Relaxed structures from a DFT study of N at the Σ27 (115)[1-10] symmetric tilt grain boundary in fcc Cu

They can include metastable forms and reference structures, such as a clean host or a free molecule. Learned potentials proposed many of the starting structures, and made any amorphous part.

A periodic cell (216 Cu and 1 N atoms), relaxed in r2SCAN with the first 30 atoms held:
217
Lattice="7.5851 0 0 0 13.1378 0 0 0 24.9664" pbc="T T T"
Cu 0 7.559 0.283
Cu 2.528 7.559 0.283
Cu 5.057 7.559 0.283
Cu 1.264 2.945 0.716
Cu 3.793 2.945 0.716
Cu 6.321 2.945 0.716
Cu 1.264 5.498 1.005
Cu 3.793 5.498 1.005
Cu 6.321 5.498 1.005
Cu 0 10.713 0.956
Cu 2.528 10.713 0.956
Cu 5.057 10.713 0.956
Cu 1.264 12.79 1.396
Cu 3.793 12.79 1.396
Cu 6.321 12.79 1.396
Cu 1.264 6.221 23.57
Cu 3.793 6.221 23.57
Cu 6.321 6.221 23.57
Cu 0 4.144 24.01
Cu 2.528 4.144 24.01
Cu 5.057 4.144 24.01
Cu 1.264 12.067 23.961
Cu 3.793 12.067 23.961
Cu 6.321 12.067 23.961
Cu 1.264 9.514 24.25
Cu 3.793 9.514 24.25
Cu 6.321 9.514 24.25
Cu 0 0.99 24.683
Cu 2.528 0.99 24.683
Cu 5.057 0.99 24.683
Cu 1.262 8.722 2.038
Cu 3.791 8.722 2.036
Cu 6.32 8.722 2.037
Cu 0.003 1.593 2.286
Cu 2.532 1.593 2.284
Cu 5.06 1.593 2.283
Cu 2.528 4.089 2.628
Cu 5.053 4.09 2.628
Cu 7.583 4.087 2.626
Cu 2.522 6.678 2.992
Cu 5.053 6.679 2.992
Cu 7.581 6.68 2.991
Cu 1.264 10.977 3.088
Cu 3.793 10.978 3.088
Cu 6.323 10.978 3.088
Cu 1.267 0.138 3.811
Cu 3.794 0.139 3.812
Cu 6.322 0.138 3.811
Cu 1.262 2.548 4.228
Cu 3.79 2.548 4.227
Cu 6.315 2.548 4.229
Cu 2.524 9.153 4.175
Cu 5.054 9.153 4.175
Cu 7.581 9.151 4.181
Cu 1.258 4.976 4.591
Cu 3.786 4.979 4.599
Cu 6.316 4.975 4.591
Cu 1.259 7.331 5.209
Cu 3.784 7.335 5.204
Cu 6.309 7.331 5.208
Cu 2.526 11.644 5.156
Cu 5.056 11.645 5.156
Cu 7.583 11.642 5.156
Cu 2.521 0.923 5.804
Cu 5.052 0.923 5.804
Cu 7.58 0.92 5.802
Cu 2.521 3.303 6.233
Cu 5.045 3.301 6.234
Cu 7.575 3.292 6.236
Cu 1.261 9.889 6.245
Cu 3.786 9.887 6.232
Cu 6.309 9.889 6.246
Cu 2.516 5.683 6.661
Cu 5.045 5.683 6.661
Cu 7.572 5.674 6.651
Cu 7.571 8.1 7.235
Cu 1.257 12.409 7.227
Cu 3.784 12.414 7.229
Cu 6.314 12.411 7.229
Cu 2.528 8.1 7.273
Cu 5.033 8.099 7.273
Cu 1.252 1.617 7.873
Cu 3.779 1.627 7.871
Cu 6.306 1.62 7.873
Cu 1.25 4.046 8.242
Cu 6.303 4.043 8.244
Cu 3.777 4.052 8.244
Cu 2.523 10.621 8.3
Cu 5.038 10.624 8.303
Cu 7.573 10.631 8.305
Cu 6.27 6.447 8.638
Cu 1.28 6.451 8.637
Cu 3.774 6.462 8.664
Cu 1.308 8.825 9.344
Cu 6.245 8.825 9.344
Cu 3.775 8.769 9.376
Cu 2.518 13.057 9.463
Cu 5.04 13.058 9.466
Cu 7.571 13.068 9.466
N 7.567 7.446 9.837
Cu 2.513 2.489 9.852
Cu 5.039 2.49 9.852
Cu 7.568 2.494 9.853
Cu 2.52 4.973 10.2
Cu 5.022 4.971 10.201
Cu 7.565 4.954 10.206
Cu 1.25 11.036 10.446
Cu 3.777 11.02 10.445
Cu 6.306 11.034 10.448
Cu 3.776 6.93 11.105
Cu 1.312 6.895 11.175
Cu 6.239 6.893 11.176
Cu 1.25 1.066 11.48
Cu 3.777 1.069 11.482
Cu 6.305 1.07 11.481
Cu 2.525 9.039 11.53
Cu 5.022 9.036 11.53
Cu 7.566 9.031 11.532
Cu 1.246 3.625 11.777
Cu 3.77 3.613 11.779
Cu 6.297 3.626 11.777
Cu 2.516 12.147 12.22
Cu 5.04 12.149 12.219
Cu 7.57 12.147 12.217
Cu 2.519 5.569 12.803
Cu 5.032 5.568 12.802
Cu 7.568 5.566 12.81
Cu 1.241 10.192 13.215
Cu 3.772 10.202 13.232
Cu 6.301 10.191 13.216
Cu 2.505 2.441 13.46
Cu 5.037 2.442 13.46
Cu 7.564 2.445 13.457
Cu 1.251 7.639 13.528
Cu 6.304 7.642 13.528
Cu 3.779 7.654 13.493
Cu 1.246 0.361 13.884
Cu 3.776 0.362 13.888
Cu 6.305 0.361 13.884
Cu 1.248 4.426 14.56
Cu 3.776 4.425 14.556
Cu 6.304 4.427 14.561
Cu 2.501 11.561 14.784
Cu 5.038 11.56 14.784
Cu 7.561 11.56 14.784
Cu 2.516 9.063 15.136
Cu 5.039 9.062 15.136
Cu 7.57 9.062 15.135
Cu 2.523 6.471 15.506
Cu 5.041 6.471 15.507
Cu 7.575 6.47 15.51
Cu 1.246 2.17 15.587
Cu 3.773 2.168 15.59
Cu 6.302 2.17 15.587
Cu 1.24 13.018 16.312
Cu 3.768 13.015 16.311
Cu 6.297 13.018 16.312
Cu 2.515 3.995 16.686
Cu 5.044 3.995 16.686
Cu 7.573 3.994 16.689
Cu 1.248 10.608 16.73
Cu 3.776 10.61 16.732
Cu 6.305 10.608 16.73
Cu 1.257 8.172 17.098
Cu 3.783 8.174 17.102
Cu 6.31 8.171 17.098
Cu 2.511 1.514 17.665
Cu 5.039 1.515 17.664
Cu 7.568 1.517 17.663
Cu 1.26 5.812 17.726
Cu 3.787 5.811 17.73
Cu 6.315 5.811 17.726
Cu 2.512 12.241 18.31
Cu 5.042 12.242 18.309
Cu 7.569 12.241 18.309
Cu 1.256 3.278 18.748
Cu 3.784 3.281 18.744
Cu 6.312 3.279 18.748
Cu 2.519 9.858 18.734
Cu 5.048 9.858 18.734
Cu 7.576 9.856 18.732
Cu 2.526 7.473 19.158
Cu 5.056 7.473 19.158
Cu 7.584 7.471 19.156
Cu 1.25 0.763 19.742
Cu 3.78 0.761 19.742
Cu 6.309 0.763 19.742
Cu -0.001 5.057 19.802
Cu 2.527 5.057 19.804
Cu 5.056 5.057 19.804
Cu 1.256 11.543 20.371
Cu 3.784 11.542 20.371
Cu 6.313 11.543 20.371
Cu 1.262 9.107 20.735
Cu 3.79 9.108 20.735
Cu 6.319 9.107 20.735
Cu 2.525 2.566 20.806
Cu 5.05 2.567 20.805
Cu 7.579 2.566 20.807
Cu 1.271 6.697 21.151
Cu 3.799 6.697 21.151
Cu 6.328 6.696 21.151
Cu 1.264 4.403 21.879
Cu 3.793 4.404 21.879
Cu 6.321 4.402 21.88
Cu 2.522 0.105 21.968
Cu 5.05 0.106 21.969
Cu 7.579 0.106 21.972
Cu 2.526 10.654 22.335
Cu 5.055 10.654 22.335
Cu 7.583 10.654 22.335
Cu 0.004 8.158 22.68
Cu 2.533 8.158 22.68
Cu 5.061 8.158 22.68
Cu 1.263 2.149 22.937
Cu 3.791 2.149 22.939
Cu 6.318 2.149 22.937

A periodic cell (216 Cu and 1 N atoms), relaxed in r2SCAN with the first 30 atoms held:
217
Lattice="7.5851 0 0 0 13.1378 0 0 0 24.9664" pbc="T T T"
Cu 0 7.559 0.283
Cu 2.528 7.559 0.283
Cu 5.057 7.559 0.283
Cu 1.264 2.945 0.716
Cu 3.793 2.945 0.716
Cu 6.321 2.945 0.716
Cu 1.264 5.498 1.005
Cu 3.793 5.498 1.005
Cu 6.321 5.498 1.005
Cu 0 10.713 0.956
Cu 2.528 10.713 0.956
Cu 5.057 10.713 0.956
Cu 1.264 12.79 1.396
Cu 3.793 12.79 1.396
Cu 6.321 12.79 1.396
Cu 1.264 6.221 23.57
Cu 3.793 6.221 23.57
Cu 6.321 6.221 23.57
Cu 0 4.144 24.01
Cu 2.528 4.144 24.01
Cu 5.057 4.144 24.01
Cu 1.264 12.067 23.961
Cu 3.793 12.067 23.961
Cu 6.321 12.067 23.961
Cu 1.264 9.514 24.25
Cu 3.793 9.514 24.25
Cu 6.321 9.514 24.25
Cu 0 0.99 24.683
Cu 2.528 0.99 24.683
Cu 5.057 0.99 24.683
Cu 1.262 8.728 2.014
Cu 3.79 8.73 2.012
Cu 6.32 8.728 2.014
Cu 0.003 1.596 2.282
Cu 2.533 1.596 2.283
Cu 5.06 1.596 2.283
Cu 2.526 4.096 2.627
Cu 5.056 4.096 2.628
Cu 7.583 4.099 2.629
Cu 2.523 6.688 2.984
Cu 5.053 6.687 2.985
Cu 7.581 6.688 2.989
Cu 1.263 10.981 3.085
Cu 3.792 10.981 3.085
Cu 6.321 10.981 3.085
Cu 1.265 0.143 3.805
Cu 3.795 0.143 3.805
Cu 6.325 0.144 3.806
Cu 2.523 9.138 4.132
Cu 5.053 9.138 4.132
Cu 7.581 9.137 4.135
Cu 1.262 2.565 4.219
Cu 3.791 2.564 4.224
Cu 6.32 2.565 4.22
Cu 1.259 4.998 4.596
Cu 3.787 4.996 4.588
Cu 6.315 4.998 4.597
Cu 2.525 11.65 5.149
Cu 5.056 11.65 5.149
Cu 1.255 7.347 5.217
Cu 3.783 7.346 5.208
Cu 6.31 7.347 5.216
Cu 7.583 11.647 5.15
Cu 2.523 0.948 5.777
Cu 5.053 0.948 5.777
Cu 7.581 0.947 5.779
Cu 2.517 3.334 6.225
Cu 5.049 3.334 6.225
Cu 7.576 3.333 6.224
Cu 1.256 9.856 6.176
Cu 3.783 9.859 6.172
Cu 6.312 9.856 6.176
Cu 2.523 5.706 6.667
Cu 5.037 5.706 6.667
Cu 7.573 5.706 6.673
Cu 1.256 12.436 7.193
Cu 3.785 12.441 7.188
Cu 6.313 12.437 7.192
Cu 2.52 8.11 7.283
Cu 5.036 8.11 7.283
Cu 7.571 8.109 7.286
Cu 1.253 1.675 7.824
Cu 3.78 1.675 7.825
Cu 6.307 1.675 7.823
Cu 1.249 4.083 8.249
Cu 3.776 4.086 8.249
Cu 6.303 4.083 8.249
Cu 2.52 10.619 8.203
Cu 5.04 10.618 8.202
Cu 7.572 10.614 8.208
Cu 1.254 6.494 8.663
Cu 3.773 6.504 8.693
Cu 6.294 6.495 8.665
Cu 5.044 0.002 9.349
Cu 7.57 0.003 9.348
Cu 1.259 8.828 9.32
Cu 3.776 8.822 9.343
Cu 6.292 8.828 9.319
Cu 2.509 13.136 9.349
Cu 2.509 2.498 9.833
Cu 5.04 2.501 9.833
Cu 7.566 2.496 9.832
Cu 2.512 5.028 10.208
Cu 5.028 5.028 10.209
Cu 7.563 5.023 10.189
Cu 1.246 11.172 10.295
Cu 3.776 11.186 10.287
Cu 6.305 11.174 10.293
Cu 1.341 7.031 11.053
Cu 6.201 7.035 11.057
Cu 3.771 7.062 11.118
Cu 1.245 0.961 11.426
Cu 3.774 0.964 11.426
Cu 6.306 0.964 11.427
Cu 2.531 9.261 11.414
Cu 5.015 9.262 11.413
Cu 7.565 9.296 11.398
Cu 1.239 3.577 11.727
Cu 3.768 3.568 11.723
Cu 6.3 3.579 11.728
Cu 2.513 11.999 12.234
Cu 5.038 12.001 12.232
Cu 7.568 11.985 12.237
N 7.568 7.549 12.307
Cu 2.532 5.532 12.711
Cu 5.014 5.529 12.711
Cu 7.566 5.529 12.681
Cu 1.257 10.082 13.318
Cu 3.77 10.055 13.32
Cu 6.282 10.079 13.319
Cu 2.506 2.392 13.406
Cu 5.031 2.394 13.406
Cu 7.561 2.408 13.41
Cu 3.781 7.54 13.603
Cu 1.315 7.521 13.7
Cu 6.244 7.517 13.707
Cu 1.241 0.316 13.843
Cu 3.774 0.309 13.845
Cu 6.306 0.317 13.843
Cu 1.244 4.422 14.495
Cu 3.774 4.418 14.506
Cu 6.306 4.421 14.492
Cu 2.506 11.525 14.796
Cu 5.032 11.526 14.795
Cu 7.56 11.526 14.795
Cu 2.521 9.01 15.225
Cu 5.035 9.01 15.226
Cu 7.571 9.021 15.233
Cu 1.242 2.154 15.539
Cu 3.769 2.155 15.537
Cu 6.297 2.154 15.538
Cu 2.522 6.411 15.604
Cu 5.039 6.411 15.606
Cu 7.574 6.398 15.638
Cu 1.241 13.007 16.291
Cu 3.768 13.007 16.289
Cu 6.296 13.007 16.291
Cu 2.512 3.982 16.648
Cu 5.043 3.981 16.648
Cu 7.57 3.978 16.652
Cu 1.249 10.597 16.755
Cu 3.777 10.594 16.754
Cu 6.305 10.596 16.755
Cu 1.256 8.141 17.164
Cu 3.783 8.148 17.177
Cu 6.31 8.14 17.164
Cu 2.51 1.514 17.629
Cu 5.037 1.514 17.629
Cu 7.567 1.514 17.629
Cu 1.259 5.764 17.787
Cu 3.785 5.769 17.779
Cu 6.311 5.763 17.787
Cu 2.514 12.238 18.297
Cu 5.042 12.238 18.297
Cu 7.57 12.24 18.299
Cu 1.256 3.269 18.729
Cu 3.783 3.272 18.73
Cu 6.309 3.27 18.729
Cu 2.518 9.85 18.753
Cu 5.05 9.848 18.753
Cu 7.576 9.85 18.754
Cu 2.524 7.452 19.199
Cu 5.055 7.451 19.198
Cu 7.582 7.451 19.196
Cu 1.253 0.762 19.719
Cu 3.78 0.762 19.717
Cu 6.308 0.764 19.717
Cu 2.526 5.028 19.837
Cu 5.055 5.027 19.836
Cu 7.583 5.026 19.838
Cu 1.257 11.543 20.366
Cu 3.785 11.541 20.363
Cu 6.314 11.544 20.367
Cu 1.262 9.102 20.75
Cu 3.79 9.102 20.747
Cu 2.524 2.555 20.8
Cu 5.051 2.555 20.8
Cu 7.581 2.557 20.799
Cu 6.32 9.103 20.75
Cu 1.267 6.682 21.172
Cu 3.797 6.681 21.17
Cu 6.326 6.682 21.171
Cu 1.265 4.386 21.894
Cu 3.793 4.386 21.894
Cu 6.32 4.385 21.894
Cu 2.523 0.102 21.959
Cu 5.049 0.104 21.958
Cu 7.579 0.104 21.956
Cu 2.526 10.656 22.334
Cu 5.054 10.657 22.334
Cu 7.583 10.658 22.336
Cu 0.004 8.157 22.687
Cu 2.533 8.156 22.685
Cu 5.06 8.157 22.685
Cu 1.262 2.138 22.934
Cu 3.79 2.138 22.937
Cu 6.319 2.137 22.934

A periodic cell (215 Cu and 1 N atoms), relaxed in r2SCAN with the first 30 atoms held:
216
Lattice="7.5851 0 0 0 13.1378 0 0 0 24.9664" pbc="T T T"
Cu 0 7.559 0.283
Cu 2.528 7.559 0.283
Cu 5.057 7.559 0.283
Cu 1.264 2.945 0.716
Cu 3.793 2.945 0.716
Cu 6.321 2.945 0.716
Cu 1.264 5.498 1.005
Cu 3.793 5.498 1.005
Cu 6.321 5.498 1.005
Cu 0 10.713 0.956
Cu 2.528 10.713 0.956
Cu 5.057 10.713 0.956
Cu 1.264 12.79 1.396
Cu 3.793 12.79 1.396
Cu 6.321 12.79 1.396
Cu 1.264 6.221 23.57
Cu 3.793 6.221 23.57
Cu 6.321 6.221 23.57
Cu 0 4.144 24.01
Cu 2.528 4.144 24.01
Cu 5.057 4.144 24.01
Cu 1.264 12.067 23.961
Cu 3.793 12.067 23.961
Cu 6.321 12.067 23.961
Cu 1.264 9.514 24.25
Cu 3.793 9.514 24.25
Cu 6.321 9.514 24.25
Cu 0 0.99 24.683
Cu 2.528 0.99 24.683
Cu 5.057 0.99 24.683
Cu 1.262 8.709 2.038
Cu 3.79 8.71 2.038
Cu 6.319 8.709 2.039
Cu 0.002 1.586 2.287
Cu 2.531 1.586 2.286
Cu 5.059 1.586 2.285
Cu 2.526 4.084 2.635
Cu 5.054 4.083 2.632
Cu 7.582 4.085 2.635
Cu 2.522 6.672 3.014
Cu 5.05 6.673 3.014
Cu 7.579 6.672 3.015
Cu 1.263 10.958 3.084
Cu 3.79 10.959 3.084
Cu 6.32 10.959 3.084
Cu 1.265 0.114 3.812
Cu 3.792 0.115 3.81
Cu 6.323 0.114 3.811
Cu 1.261 2.527 4.229
Cu 3.79 2.528 4.232
Cu 6.316 2.528 4.232
Cu 2.522 9.129 4.182
Cu 5.051 9.131 4.18
Cu 7.579 9.129 4.182
Cu 1.257 4.967 4.605
Cu 3.787 4.967 4.604
Cu 6.312 4.966 4.605
Cu 2.525 11.601 5.158
Cu 5.053 11.602 5.157
Cu 7.582 11.601 5.157
Cu 1.251 7.327 5.253
Cu 3.782 7.326 5.254
Cu 6.307 7.326 5.254
Cu 2.522 0.876 5.804
Cu 5.051 0.873 5.799
Cu 7.58 0.876 5.804
Cu 2.518 3.269 6.231
Cu 5.046 3.264 6.24
Cu 7.576 3.268 6.23
Cu 1.254 9.843 6.261
Cu 3.783 9.84 6.261
Cu 6.31 9.84 6.261
Cu 2.514 5.657 6.668
Cu 5.04 5.651 6.681
Cu 7.57 5.657 6.669
Cu 1.256 12.338 7.242
Cu 3.782 12.336 7.238
Cu 6.314 12.335 7.238
Cu 2.511 8.072 7.341
Cu 5.039 8.068 7.343
Cu 7.568 8.072 7.342
Cu 3.781 1.558 7.846
Cu 6.307 1.558 7.848
Cu 1.251 1.561 7.854
Cu 1.246 4.003 8.238
Cu 3.767 4.005 8.241
Cu 6.31 4.006 8.24
Cu 2.514 10.545 8.348
Cu 5.041 10.542 8.344
Cu 7.569 10.546 8.347
Cu 1.242 6.415 8.675
Cu 3.761 6.42 8.678
Cu 6.307 6.422 8.677
Cu 1.243 8.707 9.426
Cu 3.773 8.703 9.433
Cu 6.299 8.705 9.433
Cu 2.514 12.987 9.47
Cu 5.042 12.977 9.47
Cu 7.57 12.986 9.471
Cu 2.5 2.442 9.8
Cu 5.038 2.433 9.781
Cu 7.581 2.445 9.803
Cu 0.007 4.922 10.191
Cu 2.474 4.919 10.194
Cu 5.034 4.971 10.159
Cu 1.246 10.949 10.499
Cu 3.775 10.95 10.499
Cu 6.303 10.952 10.499
Cu 1.247 6.873 11.1
Cu 3.759 6.854 11.119
Cu 6.317 6.857 11.116
Cu 1.248 1.053 11.422
Cu 3.769 1.062 11.434
Cu 6.31 1.06 11.43
Cu 3.8 3.556 11.636
Cu 6.268 3.556 11.635
Cu 2.507 8.936 11.568
Cu 5.036 8.931 11.566
Cu 7.565 8.937 11.568
Cu 2.514 12.177 12.213
Cu 5.038 12.182 12.215
Cu 7.567 12.18 12.213
Cu 2.526 5.444 12.739
Cu 7.552 5.442 12.732
Cu 5.04 5.479 12.768
N 1.245 4.008 12.999
Cu 1.243 10.209 13.184
Cu 3.774 10.199 13.187
Cu 6.299 10.203 13.186
Cu 2.501 2.58 13.368
Cu 7.578 2.574 13.357
Cu 5.038 2.602 13.478
Cu 1.249 7.597 13.507
Cu 3.768 7.571 13.512
Cu 6.315 7.573 13.51
Cu 1.25 0.459 13.844
Cu 3.763 0.485 13.843
Cu 6.319 0.486 13.839
Cu 3.794 4.573 14.69
Cu 6.291 4.576 14.688
Cu 2.509 11.618 14.725
Cu 5.037 11.638 14.715
Cu 7.563 11.621 14.724
Cu 1.249 4.635 14.817
Cu 2.512 9.103 15.097
Cu 5.042 9.102 15.091
Cu 7.571 9.106 15.097
Cu 1.247 2.243 15.571
Cu 3.764 2.249 15.564
Cu 6.316 2.25 15.559
Cu 2.532 6.613 15.59
Cu 5.045 6.582 15.563
Cu 7.555 6.615 15.591
Cu 1.243 13.073 16.263
Cu 3.771 13.077 16.261
Cu 6.299 13.079 16.259
Cu 1.25 10.673 16.69
Cu 3.779 10.671 16.684
Cu 6.306 10.672 16.683
Cu 2.528 4 16.808
Cu 5.046 4.005 16.776
Cu 7.559 4.001 16.809
Cu 1.254 8.264 17.11
Cu 3.789 8.261 17.112
Cu 6.306 8.263 17.114
Cu 2.513 1.548 17.645
Cu 7.568 1.549 17.643
Cu 5.042 1.552 17.638
Cu 1.257 5.871 17.706
Cu 3.792 5.874 17.733
Cu 6.308 5.875 17.733
Cu 2.517 12.283 18.274
Cu 5.044 12.286 18.271
Cu 7.569 12.284 18.274
Cu 2.522 9.907 18.715
Cu 5.049 9.916 18.718
Cu 7.578 9.907 18.716
Cu 1.256 3.258 18.824
Cu 3.789 3.265 18.82
Cu 6.308 3.263 18.823
Cu 0 7.515 19.156
Cu 2.523 7.515 19.156
Cu 5.054 7.522 19.162
Cu 1.252 0.778 19.732
Cu 3.782 0.78 19.728
Cu 6.31 0.782 19.73
Cu 0.001 5.088 19.782
Cu 2.525 5.088 19.782
Cu 5.056 5.088 19.791
Cu 1.258 11.564 20.351
Cu 3.788 11.567 20.354
Cu 6.314 11.57 20.354
Cu 1.264 9.132 20.727
Cu 3.791 9.133 20.724
Cu 6.321 9.134 20.724
Cu 2.525 2.553 20.849
Cu 7.579 2.554 20.849
Cu 5.052 2.554 20.854
Cu 1.27 6.715 21.147
Cu 3.797 6.716 21.145
Cu 6.329 6.716 21.145
Cu 1.265 4.416 21.868
Cu 3.792 4.417 21.867
Cu 6.324 4.418 21.868
Cu 2.522 0.115 21.973
Cu 5.051 0.115 21.971
Cu 7.58 0.114 21.971
Cu 2.527 10.667 22.326
Cu 5.056 10.665 22.327
Cu 7.584 10.667 22.327
Cu 0.004 8.168 22.675
Cu 2.534 8.167 22.675
Cu 5.061 8.168 22.674
Cu 1.262 2.161 22.958
Cu 3.789 2.16 22.961
Cu 6.319 2.159 22.96

A slab (216 Cu and 1 N atoms), relaxed in r2SCAN with the first 30 atoms held:
217
Lattice="7.5851 0 0 0 13.1378 0 0 0 37.52" pbc="T T F"
Cu 1.266 6.223 17.369
Cu 3.794 6.223 17.369
Cu 6.323 6.223 17.369
Cu 1.266 12.188 17.697
Cu 3.794 12.188 17.697
Cu 6.323 12.188 17.697
Cu 0.002 4.132 17.846
Cu 2.53 4.132 17.846
Cu 5.058 4.132 17.846
Cu 1.266 9.626 17.923
Cu 3.794 9.626 17.923
Cu 6.323 9.626 17.923
Cu 0.002 1.092 18.563
Cu 2.53 1.092 18.563
Cu 5.058 1.092 18.563
Cu 0.002 7.661 18.952
Cu 2.53 7.661 18.952
Cu 5.058 7.661 18.952
Cu 1.266 3.057 19.593
Cu 3.794 3.057 19.593
Cu 6.323 3.057 19.593
Cu 0.002 10.701 19.669
Cu 2.53 10.701 19.669
Cu 5.058 10.701 19.669
Cu 1.266 5.619 19.819
Cu 3.794 5.619 19.819
Cu 6.323 5.619 19.819
Cu 1.266 12.792 20.146
Cu 3.794 12.792 20.146
Cu 6.323 12.792 20.146
N 1.248 4.011 6.411
Cu 2.567 5.368 6.47
Cu 5.039 5.403 6.508
Cu 7.51 5.363 6.471
Cu 1.251 9.761 7.046
Cu 3.781 9.758 7.046
Cu 6.306 9.758 7.046
Cu 7.549 2.746 7.063
Cu 2.537 2.75 7.061
Cu 5.043 2.809 7.165
Cu 1.255 0.511 7.482
Cu 3.78 0.555 7.467
Cu 6.314 0.553 7.466
Cu 3.769 7.248 7.529
Cu 6.313 7.248 7.527
Cu 1.247 7.253 7.538
Cu 2.518 11.545 8.219
Cu 7.569 11.544 8.221
Cu 5.042 11.557 8.209
Cu 3.789 4.652 8.435
Cu 6.292 4.65 8.435
Cu 1.249 4.638 8.452
Cu 2.517 8.934 8.937
Cu 5.044 8.945 8.944
Cu 7.57 8.935 8.937
Cu 1.249 2.245 9.207
Cu 3.764 2.264 9.19
Cu 6.32 2.262 9.191
Cu 2.517 6.481 9.612
Cu 5.043 6.489 9.62
Cu 7.571 6.48 9.612
Cu 1.249 13.007 9.835
Cu 3.78 13.019 9.822
Cu 6.305 13.019 9.821
Cu 1.254 10.632 10.345
Cu 3.776 10.639 10.348
Cu 6.315 10.642 10.346
Cu 2.516 3.993 10.498
Cu 5.045 3.989 10.493
Cu 7.572 3.993 10.499
Cu 1.254 8.224 10.971
Cu 3.782 8.226 10.974
Cu 6.311 8.227 10.975
Cu 5.045 1.525 11.245
Cu 2.52 1.522 11.253
Cu 7.571 1.522 11.252
Cu 1.257 5.774 11.662
Cu 3.786 5.774 11.669
Cu 6.313 5.774 11.67
Cu 2.521 12.279 11.896
Cu 5.048 12.28 11.889
Cu 7.575 12.277 11.895
Cu 2.521 9.913 12.448
Cu 5.052 9.917 12.445
Cu 7.582 9.911 12.448
Cu 1.258 3.218 12.528
Cu 3.788 3.222 12.529
Cu 6.314 3.222 12.53
Cu 2.525 7.491 12.993
Cu 5.053 7.494 12.993
Cu 7.583 7.49 12.992
Cu 1.257 0.792 13.373
Cu 3.786 0.791 13.369
Cu 6.313 0.791 13.37
Cu 0.002 4.99 13.663
Cu 2.525 4.99 13.664
Cu 5.055 4.99 13.663
Cu 1.261 11.582 14.012
Cu 3.79 11.582 14.012
Cu 6.317 11.584 14.014
Cu 1.266 9.144 14.486
Cu 3.793 9.146 14.481
Cu 6.322 9.146 14.48
Cu 2.527 2.53 14.602
Cu 5.054 2.527 14.604
Cu 7.581 2.529 14.602
Cu 1.268 6.68 14.955
Cu 3.796 6.679 14.954
Cu 6.325 6.679 14.953
Cu 2.525 0.13 15.628
Cu 5.053 0.13 15.627
Cu 7.581 0.129 15.625
Cu 1.265 4.367 15.723
Cu 3.794 4.368 15.72
Cu 6.322 4.368 15.72
Cu 0.001 10.746 16.029
Cu 2.529 10.746 16.03
Cu 5.057 10.744 16.029
Cu 0.004 8.187 16.426
Cu 2.535 8.187 16.426
Cu 5.062 8.187 16.426
Cu 1.262 2.1 16.734
Cu 3.791 2.102 16.738
Cu 6.32 2.102 16.738
Cu 1.264 8.668 20.779
Cu 3.791 8.668 20.779
Cu 6.321 8.669 20.778
Cu 0.007 1.617 21.091
Cu 2.535 1.617 21.09
Cu 5.064 1.617 21.089
Cu 0.002 4.176 21.486
Cu 2.53 4.176 21.485
Cu 5.059 4.176 21.485
Cu 1.266 10.932 21.791
Cu 3.795 10.932 21.791
Cu 6.323 10.932 21.791
Cu 2.525 6.698 21.89
Cu 5.053 6.698 21.889
Cu 7.582 6.698 21.889
Cu 1.271 0.108 22.562
Cu 3.8 0.108 22.561
Cu 6.328 0.108 22.561
Cu 0 9.095 22.916
Cu 2.528 9.095 22.916
Cu 5.056 9.094 22.915
Cu 1.268 2.578 23.033
Cu 3.797 2.578 23.033
Cu 6.324 2.578 23.033
Cu 1.264 5.013 23.504
Cu 3.793 5.013 23.502
Cu 6.321 5.013 23.503
Cu 0.002 11.553 23.844
Cu 2.531 11.553 23.844
Cu 5.059 11.553 23.844
Cu 1.259 7.356 24.147
Cu 3.787 7.356 24.147
Cu 6.316 7.356 24.147
Cu 0.001 0.925 24.518
Cu 2.53 0.925 24.518
Cu 5.058 0.925 24.519
Cu 1.262 9.79 24.993
Cu 3.79 9.79 24.993
Cu 6.318 9.79 24.993
Cu -0.001 3.344 25.072
Cu 2.528 3.344 25.072
Cu 5.056 3.343 25.073
Cu 2.524 5.704 25.627
Cu 5.052 5.703 25.626
Cu 7.58 5.704 25.627
Cu 1.261 12.342 25.834
Cu 3.789 12.342 25.834
Cu 6.318 12.342 25.834
Cu 2.52 8.085 26.26
Cu 5.049 8.084 26.26
Cu 7.577 8.085 26.26
Cu 1.259 1.653 26.541
Cu 3.787 1.653 26.541
Cu 6.315 1.653 26.541
Cu 2.519 10.568 27.024
Cu 5.047 10.568 27.023
Cu 7.575 10.568 27.024
Cu 1.259 4.062 27.18
Cu 3.787 4.062 27.181
Cu 6.316 4.062 27.181
Cu 1.253 6.442 27.695
Cu 3.782 6.442 27.695
Cu 6.31 6.442 27.695
Cu 2.519 13.041 27.89
Cu 5.047 13.041 27.889
Cu 7.576 13.041 27.89
Cu 1.252 8.828 28.299
Cu 3.78 8.828 28.299
Cu 6.309 8.828 28.299
Cu 2.519 2.351 28.58
Cu 5.048 2.351 28.58
Cu 7.577 2.351 28.58
Cu 1.253 11.21 29.096
Cu 3.781 11.21 29.095
Cu 6.309 11.21 29.095
Cu 2.518 4.98 29.312
Cu 5.047 4.981 29.312
Cu 7.575 4.98 29.312
Cu 1.254 0.648 29.976
Cu 3.782 0.648 29.976
Cu 6.31 0.648 29.976
Cu 1.26 7.125 30.047
Cu 3.788 7.126 30.047
Cu 6.317 7.125 30.047
Cu 2.519 9.373 30.353
Cu 5.047 9.374 30.352
Cu 7.575 9.373 30.352
Cu 1.255 3.174 30.467
Cu 3.784 3.174 30.467
Cu 6.312 3.174 30.467
Cu 2.516 11.902 31.018
Cu 5.044 11.903 31.018
Cu 7.573 11.902 31.018
